Relaxed structures: P21/c Bi2O3(010) on P63/mmc MoTe2(0001)

2 cells of Bi2O3(010) on 8 of MoTe2(0001), with [100] along [1-100]; the film is strained by +4.8% and +3.1% in the plane and −3.8% along its normal. The learned potential PET-MAD placed the film on the substrate, for up to three pairs of terminations. DFT then relaxed up to 6 Å on each side of the interface, with the rest of the substrate held and the rest of the film rigid, and the same atoms of each slab alone.

The interface (40 Bi, 32 Mo, 60 O and 64 Te atoms), relaxed in r2SCAN+rVV10:
196
Lattice="0 6.1415 0 -14.1833 0 0 0 0 60.48" pbc="T T F"
Te -12.415 1.024 7.103
Te -8.869 1.024 7.103
Te -5.324 1.024 7.103
Te -1.778 1.024 7.103
Te -10.642 4.094 7.103
Te -7.097 4.094 7.103
Te -3.551 4.094 7.103
Te -0.005 4.094 7.103
Mo -10.644 2.048 8.893
Mo -7.099 2.048 8.893
Mo -3.553 2.048 8.893
Mo -0.007 2.048 8.893
Mo -12.417 5.119 8.893
Mo -8.871 5.119 8.893
Mo -5.326 5.119 8.893
Mo -1.78 5.119 8.893
Te -12.416 1.024 10.686
Te -8.87 1.024 10.686
Te -5.325 1.024 10.686
Te -1.779 1.024 10.686
Te -10.643 4.094 10.686
Te -7.098 4.094 10.686
Te -3.552 4.094 10.686
Te -0.006 4.094 10.686
Te -10.637 2.047 14.164
Te -7.092 2.047 14.164
Te -3.546 2.047 14.164
Te 0 2.047 14.164
Te -12.41 5.118 14.164
Te -8.865 5.118 14.164
Te -5.319 5.118 14.164
Te -1.773 5.118 14.164
Mo -12.41 1.024 15.96
Mo -8.865 1.024 15.96
Mo -5.319 1.024 15.96
Mo -1.773 1.024 15.96
Mo -10.637 4.094 15.96
Mo -7.092 4.094 15.96
Mo -3.546 4.094 15.96
Mo 0 4.094 15.96
Te -10.637 2.047 17.755
Te -7.092 2.047 17.755
Te -3.546 2.047 17.755
Te 0 2.047 17.755
Te -12.41 5.118 17.755
Te -8.865 5.118 17.755
Te -5.319 5.118 17.755
Te -1.773 5.118 17.755
Te -12.41 1.024 21.284
Te -8.865 1.024 21.284
Te -5.319 1.024 21.284
Te -1.773 1.024 21.284
Te -10.637 4.094 21.284
Te -7.092 4.094 21.284
Te -3.546 4.094 21.284
Te 0 4.094 21.284
Mo -10.637 2.047 23.079
Mo -7.092 2.047 23.079
Mo -3.546 2.047 23.079
Mo 0 2.047 23.079
Mo -12.41 5.118 23.079
Mo -8.865 5.118 23.079
Mo -5.319 5.118 23.079
Mo -1.773 5.118 23.079
Te -12.41 1.024 24.875
Te -8.865 1.024 24.875
Te -5.319 1.024 24.875
Te -1.773 1.024 24.875
Te -10.637 4.094 24.875
Te -7.092 4.094 24.875
Te -3.546 4.094 24.875
Te 0 4.094 24.875
Te -0.002 2.049 28.339
Te -10.617 2.063 28.343
Te -12.405 5.128 28.32
Te -8.83 5.137 28.335
Te -7.064 2.063 28.354
Te -3.532 2.052 28.372
Te -5.299 5.124 28.383
Te -1.767 5.117 28.364
Mo -12.415 1.024 30.119
Mo -8.83 1.032 30.137
Mo -14.155 4.091 30.132
Mo -10.62 4.145 30.113
Mo -5.309 1.043 30.163
Mo -1.754 1.024 30.157
Mo -7.092 4.096 30.159
Mo -3.524 4.091 30.173
Te -14.157 2.051 31.942
Te -10.633 2.092 31.851
Te -12.392 5.131 31.929
Te -8.862 5.137 31.948
Te -5.318 5.127 31.944
Te -1.725 5.11 31.941
Te -3.523 2.03 31.956
Te -7.088 2.056 31.967
O -9.598 2.806 35.04
O -2.536 5.96 35.01
Bi -10.593 0.93 35.107
Bi -3.487 4.067 35.063
O -1.867 2.969 35.949
O -8.964 5.998 35.978
Bi -13.617 2.854 36.071
Bi -6.533 5.927 36.056
O -4.552 2.023 36.181
O -11.644 5.055 36.22
Bi -2.527 1.035 36.731
Bi -9.604 4.052 36.745
O -4.579 4.812 36.75
O -0.139 1.014 36.811
O -11.667 1.718 36.787
O -7.227 4.08 36.804
O -6.697 0.878 37.828
Bi -5.525 2.902 37.828
O -13.806 3.944 37.843
Bi -12.621 5.961 37.854
Bi -9.249 1.363 38.874
O -3.27 2.574 38.854
Bi -2.151 4.442 38.87
O -10.369 5.639 38.859
O -10.865 2.481 39.894
Bi -13.368 2.642 39.927
O -3.776 5.553 39.893
Bi -6.271 5.713 39.926
O -1.088 0.305 40.041
O -8.18 3.376 40.041
O -8.249 0.537 40.566
O -1.157 3.608 40.566
Bi -3.064 1.256 40.695
O -5.558 1.429 40.711
Bi -10.156 4.326 40.695
O -12.65 4.5 40.711
O -13.21 1.419 41.822
Bi -7.222 2.543 41.764
O -6.119 4.489 41.822
Bi -0.131 5.614 41.764
Bi -10.768 1.004 42.718
O -9.664 2.949 42.659
Bi -3.676 4.075 42.718
O -2.572 6.02 42.659
Bi -13.697 2.789 43.787
O -2.014 2.97 43.776
Bi -6.606 5.86 43.787
O -9.105 6.04 43.776
O -4.699 2.07 43.916
O -11.79 5.141 43.916
O -11.727 1.839 44.441
O -4.635 4.91 44.441
O -0.23 0.939 44.584
Bi -2.72 1.117 44.57
O -7.321 4.01 44.584
Bi -9.811 4.188 44.57
Bi -5.654 2.898 45.642
Bi -12.746 5.969 45.642
O -6.766 0.956 45.703
O -13.857 4.027 45.703
O -3.22 2.492 46.535
O -10.311 5.562 46.535
Bi -9.202 1.365 46.596
Bi -2.11 4.436 46.596
O -10.868 2.478 47.646
O -3.777 5.549 47.646
Bi -13.361 2.652 47.665
Bi -6.269 5.723 47.665
O -1.088 0.305 47.795
O -8.18 3.376 47.795
O -8.249 0.537 48.321
O -1.157 3.608 48.321
Bi -3.064 1.256 48.449
Bi -10.156 4.326 48.449
O -5.558 1.429 48.465
O -12.65 4.5 48.465
O -13.151 1.331 49.517
Bi -7.187 2.529 49.484
O -6.06 4.401 49.517
Bi -0.096 5.6 49.484
O -9.751 3.028 50.522
O -2.66 6.099 50.522
Bi -10.933 0.997 50.561
Bi -3.842 4.067 50.561
O -2.103 2.846 51.523
O -9.195 5.917 51.523
O -4.775 2.189 51.682
Bi -13.912 2.873 51.656
O -11.867 5.26 51.682
Bi -6.821 5.944 51.656
O -11.877 1.932 52.196
O -4.785 5.003 52.196
Bi -2.826 1.033 52.307
Bi -9.917 4.103 52.307
O -0.364 0.938 52.453
O -7.456 4.009 52.453
O -6.88 1.061 53.361
Bi -5.887 2.89 53.368
O -13.972 4.132 53.361
Bi -12.979 5.96 53.368

The strained slab of P21/c Bi2O3(010) alone (40 Bi and 60 O atoms), relaxed in r2SCAN+rVV10:
100
Lattice="0 6.1415 0 -14.1833 0 0 0 0 32" pbc="T T F"
Bi -10.555 0.989 6.839
O -9.566 2.83 6.846
Bi -3.463 4.06 6.84
O -2.475 5.901 6.846
O -1.885 2.951 7.751
O -8.977 6.021 7.751
Bi -13.61 2.86 7.883
Bi -6.519 5.931 7.883
O -4.551 1.991 7.995
O -11.643 5.063 7.995
Bi -2.521 1.017 8.544
O -11.657 1.711 8.525
Bi -9.612 4.088 8.544
O -4.566 4.781 8.526
O -0.141 1.039 8.653
O -7.233 4.11 8.653
Bi -5.506 2.9 9.634
Bi -12.597 5.971 9.634
O -6.69 0.877 9.653
O -13.781 3.947 9.652
Bi -9.239 1.37 10.69
O -3.268 2.572 10.671
Bi -2.148 4.441 10.69
O -10.359 5.643 10.671
O -10.867 2.482 11.701
Bi -13.37 2.64 11.747
O -3.775 5.553 11.7
Bi -6.278 5.711 11.747
O -1.091 0.302 11.861
O -8.183 3.373 11.861
O -8.252 0.534 12.386
O -1.16 3.605 12.386
Bi -3.067 1.253 12.515
O -5.561 1.427 12.531
Bi -10.159 4.324 12.515
O -12.653 4.497 12.531
O -13.213 1.416 13.642
Bi -7.225 2.541 13.584
O -6.122 4.487 13.642
Bi -0.134 5.612 13.584
Bi -10.771 1.002 14.538
O -9.667 2.947 14.479
Bi -3.679 4.072 14.538
O -2.575 6.018 14.479
Bi -13.7 2.787 15.607
O -2.017 2.967 15.596
Bi -6.609 5.858 15.607
O -9.108 6.038 15.596
O -4.702 2.067 15.736
O -11.793 5.138 15.736
O -11.73 1.836 16.261
O -4.638 4.907 16.261
O -0.233 0.937 16.404
Bi -2.723 1.115 16.39
O -7.324 4.008 16.404
Bi -9.814 4.185 16.39
O -6.769 0.954 17.523
Bi -5.657 2.896 17.462
O -13.86 4.025 17.523
Bi -12.749 5.966 17.462
Bi -9.205 1.363 18.416
O -3.223 2.489 18.355
Bi -2.113 4.434 18.416
O -10.314 5.56 18.355
O -10.871 2.475 19.466
Bi -13.364 2.65 19.485
O -3.78 5.546 19.466
Bi -6.272 5.72 19.485
O -1.091 0.302 19.615
O -8.183 3.373 19.615
O -8.252 0.534 20.141
O -1.16 3.605 20.141
Bi -3.067 1.253 20.269
O -5.561 1.427 20.285
Bi -10.159 4.324 20.269
O -12.653 4.497 20.285
O -13.154 1.328 21.337
Bi -7.19 2.526 21.304
O -6.063 4.399 21.337
Bi -0.099 5.597 21.304
O -9.754 3.026 22.342
O -2.663 6.096 22.342
Bi -10.936 0.994 22.381
Bi -3.845 4.065 22.381
O -2.106 2.844 23.343
O -9.198 5.915 23.343
O -4.778 2.187 23.502
Bi -13.915 2.87 23.476
O -11.87 5.258 23.502
Bi -6.824 5.941 23.476
O -11.88 1.93 24.016
O -4.788 5.001 24.016
Bi -2.829 1.03 24.127
Bi -9.92 4.101 24.127
O -0.367 0.936 24.273
O -7.459 4.007 24.273
O -6.883 1.058 25.181
Bi -5.89 2.887 25.188
O -13.975 4.129 25.181
Bi -12.982 5.958 25.188
